Hf2Ru6C (Fm-3m)

Hf2Ru6C was derived from Hf2Rh6C (Fm-3m; itself a constructed crystal) by replacing Rh by Ru.

How was it computed?
The geometry is from r2SCAN (our DFT code, 500 eV cutoff) under symmetry constraints. Values from PBEsol (our DFT code) follow a separate relaxation.

Computing times, on virtual CPUs of a shared Intel Xeon server
Method | k-points | One run
r2SCAN (our DFT code) | 7×7×7 | 50 s on 1 CPU
PBEsol (our DFT code) | 7×7×7 | 20 s on 1 CPU
SCAN (GPAW) | 7×7×7 | not given
OFR2 (VASP) | 7×7×7 | not given
HSE06 (our DFT code) | 7×7×7 | 58 s on 8 CPUs
PBEsol+DMFT (w2dynamics) | 12×12×12 | not given
One run is the wall time to compute the 9-atom cell from scratch, at fixed geometry with those k-points, plus any analysis of its bands, orbitals and charges, which differs between methods. DMFT's k-points and times are for primitive cells, which can have fewer atoms, and one run covers its bands and all the iterations of its loop.

The formation energy's elemental references include diamond-cubic C. The resistivity is only the part that phonons cause in a perfect, ordered crystal, by the Boltzmann equation with harmonic phonons and no thermal expansion. In tests, half of 74 compounds measured 1.1 to 2 times r2SCAN's value, or 1.2 to 2.1 times PBEsol's, in part from their defects. A quarter measured more, carbides often several times as much, and a few about a third less than was computed. Spin-orbit coupling is left out, and can matter with Hf: in tests with Ta, W, Re, Ir and Pt, leaving it out put the resistivity 4 to 36% low.

Where are the atoms?
The crystal is cubic (Fm-3m). Its primitive cell in fractional coordinates:
a, b, c = 5.632, 5.632, 5.632 Å; α, β, γ = 60°, 60°, 60°
C 0 0 0
Ru 0.743 0.257 0.257
Ru 0.257 0.743 0.743
Ru 0.257 0.743 0.257
Ru 0.743 0.257 0.743
Ru 0.257 0.257 0.743
Ru 0.743 0.743 0.257
Hf 0.25 0.25 0.25
Hf 0.75 0.75 0.75

What does the calculation predict?
Formation energy (eV/atom): r2SCAN gives −0.381, PBEsol gives −0.344
Volume per atom (Å³): r2SCAN gives 14.04, PBEsol gives 13.82
Resistivity from phonons at 300 K (mean over directions), in μΩ cm: r2SCAN gives 19.2, PBEsol gives 20.4
Bulk modulus (GPa): PBEsol gives 276

It has no band gap in r2SCAN, and the states at the Fermi level are mainly Ru d. It has none in HSE06 either. Dynamical mean-field theory (PBEsol+DMFT in w2dynamics; U = 4.7 eV and J = 0.62 eV on Ru d) describes the paramagnet at 600 K. Such results depend on U and J. The paramagnet is a Fermi liquid. It has a mass enhancement of 1.1 and no large unscreened d moment.

What is known of its stability?
At 0 K, r2SCAN finds no imaginary vibration in a supercell of 72 atoms.